Relaxed surfaces of CsNdMgTe3 (Cmcm)

Miller indices refer to the conventional cell with roughly a = 4.5 Å, b = 16.9 Å, c = 12.0 Å. A slab's termination, or an adsorbate's site, needn't be the most stable one. Unless it was free, the lattice is the bulk crystal's, which may come from another functional.

A (010) slab (4 Cs, 4 Mg, 4 Nd and 12 Te atoms), relaxed in r2SCAN+rVV10:
24
Lattice="4.5677 0 0 0 11.9981 0 0 0 33.1387" pbc="T T F"
Cs 0 8.999 8.434
Te 2.284 6.698 10.284
Te 2.284 11.299 10.284
Te 0 3 11.28
Mg 2.284 8.999 11.824
Nd 0 0.047 12.397
Nd 0 5.952 12.397
Mg 2.284 3 12.947
Te 0 8.999 13.451
Te 2.284 0.678 14.489
Te 2.284 5.321 14.489
Cs 2.284 8.999 16.493
Cs 0 3 16.645
Te 0 6.677 18.65
Te 0 11.32 18.65
Te 2.284 3 19.687
Mg 0 8.999 20.191
Nd 2.284 6.046 20.742
Nd 2.284 11.951 20.742
Mg 0 3 21.315
Te 2.284 8.999 21.859
Te 0 0.699 22.854
Te 0 5.3 22.854
Cs 2.284 3 24.705

A (010) slab (4 Cs, 4 Mg, 4 Nd and 12 Te atoms), relaxed in r2SCAN+rVV10:
24
Lattice="4.5677 0 0 0 11.9981 0 0 0 32.8029" pbc="T T F"
Cs 0 3 8.577
Te 0 6.512 10.1
Te 0 11.486 10.1
Mg 0 8.999 11.272
Te 2.284 3 11.351
Nd 2.284 6.014 12.263
Nd 2.284 11.983 12.263
Mg 0 3 13.043
Te 2.284 8.999 13.079
Te 0 0.639 14.418
Te 0 5.36 14.418
Cs 0 8.999 16.177
Cs 2.284 3 16.626
Te 2.284 6.638 18.385
Te 2.284 11.359 18.385
Te 0 3 19.724
Mg 2.284 8.999 19.76
Nd 0 0.015 20.54
Nd 0 5.984 20.54
Mg 2.284 3 21.531
Te 0 8.999 21.452
Te 2.284 0.512 22.703
Te 2.284 5.487 22.703
Cs 2.284 8.999 24.226

A (130) slab (6 Cs, 6 Mg, 6 Nd and 18 Te atoms), relaxed in r2SCAN+rVV10 with the first 12 atoms held:
36
Lattice="10.7591 0 0 0 11.9981 0 0 0 26.1161" pbc="T T F"
Mg 3.989 8.999 11.712
Cs 8.204 8.999 12.231
Te 1.228 8.999 12.394
Te 5.119 6.641 12.645
Te 5.119 11.357 12.645
Nd 2.033 0 13.058
Nd 2.033 5.999 13.058
Te 9.705 0.641 13.471
Te 9.705 5.358 13.471
Te 2.837 3 13.722
Cs 6.62 3 13.885
Mg 0.076 3 14.404
Mg 6.872 8.999 8.445
Cs 0.323 8.999 8.673
Te 4.129 8.999 8.846
Te 7.951 6.607 8.851
Te 7.951 11.39 8.851
Nd 5.037 0.01 9.698
Nd 5.037 5.989 9.698
Te 1.915 0.615 9.94
Cs 9.504 3 9.909
Te 1.915 5.384 9.94
Te 5.683 3 10.025
Mg 3.001 3 10.817
Mg 1.065 8.999 15.3
Te 9.141 8.999 16.091
Te 2.15 6.614 16.176
Cs 5.32 8.999 16.207
Te 2.15 11.383 16.176
Nd 9.787 6.01 16.418
Nd 9.787 11.988 16.418
Te 6.873 0.608 17.265
Te 10.696 3 17.27
Te 6.873 5.391 17.265
Cs 3.742 3 17.443
Mg 7.952 3 17.671

A (011) slab (6 Cs, 6 Mg, 6 Nd and 18 Te atoms), relaxed in r2SCAN+rVV10:
36
Lattice="4.5677 0 0 0 20.4746 0 0 0 31.7264" pbc="T T F"
Mg 0 4.296 8.293
Te 2.284 5.699 8.765
Te 0 1.786 9.255
Te 2.284 11.281 10.239
Nd 2.284 3.229 10.931
Cs 0 8.089 10.918
Nd 0 13.417 11.012
Te 2.284 15.474 11.249
Cs 0 18.477 11.201
Te 0 4.554 12.743
Te 2.284 0.629 12.822
Mg 2.284 11.105 12.975
Mg 0 1.994 13.779
Te 0 12.491 13.977
Te 2.284 8.583 14.099
Te 0 18.053 15.186
Cs 2.284 14.957 15.761
Nd 0 9.928 15.863
Nd 2.284 20.166 15.863
Cs 2.284 4.9 15.965
Te 0 1.803 16.541
Te 2.284 11.274 17.628
Te 0 7.365 17.75
Mg 0 17.862 17.948
Mg 2.284 8.751 18.751
Te 2.284 19.227 18.905
Te 0 15.303 18.984
Cs 0 1.379 20.526
Te 2.284 4.383 20.478
Nd 0 6.439 20.714
Cs 0 11.767 20.809
Nd 2.284 16.628 20.796
Te 2.284 8.575 21.487
Te 0 18.07 22.471
Te 2.284 14.157 22.962
Mg 0 15.56 23.433

A (001) slab (4 Cs, 4 Mg, 4 Nd and 12 Te atoms), relaxed in r2SCAN+rVV10:
24
Lattice="4.5677 0 0 0 16.5908 0 0 0 28.3781" pbc="T T F"
Te 2.284 7.451 7.999
Mg 0 8.871 8.406
Cs 0 4.333 8.701
Te 2.284 1.777 10.112
Te 0 10.479 10.552
Nd 2.284 8.381 11.189
Nd 0 16.584 11.18
Te 2.284 14.431 11.799
Te 0 6.243 11.889
Te 0 1.019 14.119
Mg 2.284 15.921 14.105
Cs 2.284 4.05 14.194
Cs 0 12.346 14.185
Mg 0 7.626 14.273
Te 2.284 9.314 14.259
Te 2.284 14.539 16.489
Te 0 6.136 16.579
Nd 0 0.085 17.19
Nd 2.284 8.289 17.198
Te 2.284 2.183 17.826
Te 0 10.072 18.266
Cs 2.284 12.628 19.677
Mg 2.284 0.576 19.972
Te 0 15.746 20.379

A (010) slab (6 Cs, 6 Mg, 6 Nd and 18 Te atoms), relaxed in r2SCAN+rVV10 with the first 14 atoms held:
36
Lattice="4.5677 0 0 0 11.9981 0 0 0 41.434" pbc="T T F"
Cs 2.284 8.999 16.485
Cs 0 3 16.653
Te 0 6.641 18.6
Te 0 11.357 18.6
Te 2.284 3 19.674
Mg 0 8.999 20.066
Nd 2.284 0 20.717
Nd 2.284 5.999 20.717
Mg 0 3 21.368
Te 2.284 8.999 21.76
Te 0 0.641 22.834
Te 0 5.358 22.834
Cs 0 8.999 24.781
Cs 2.284 3 24.949
Cs 0 8.999 8.434
Te 2.284 6.698 10.284
Te 2.284 11.299 10.284
Te 0 3 11.28
Mg 2.284 8.999 11.824
Nd 0 0.047 12.397
Nd 0 5.952 12.397
Mg 2.284 3 12.947
Te 0 8.999 13.451
Te 2.284 0.678 14.489
Te 2.284 5.321 14.489
Te 2.284 6.677 26.946
Te 2.284 11.32 26.946
Te 0 3 27.983
Mg 2.284 8.999 28.487
Nd 0 6.046 29.037
Nd 0 11.951 29.037
Mg 2.284 3 29.61
Te 0 8.999 30.154
Te 2.284 0.699 31.15
Te 2.284 5.3 31.15
Cs 0 3 33
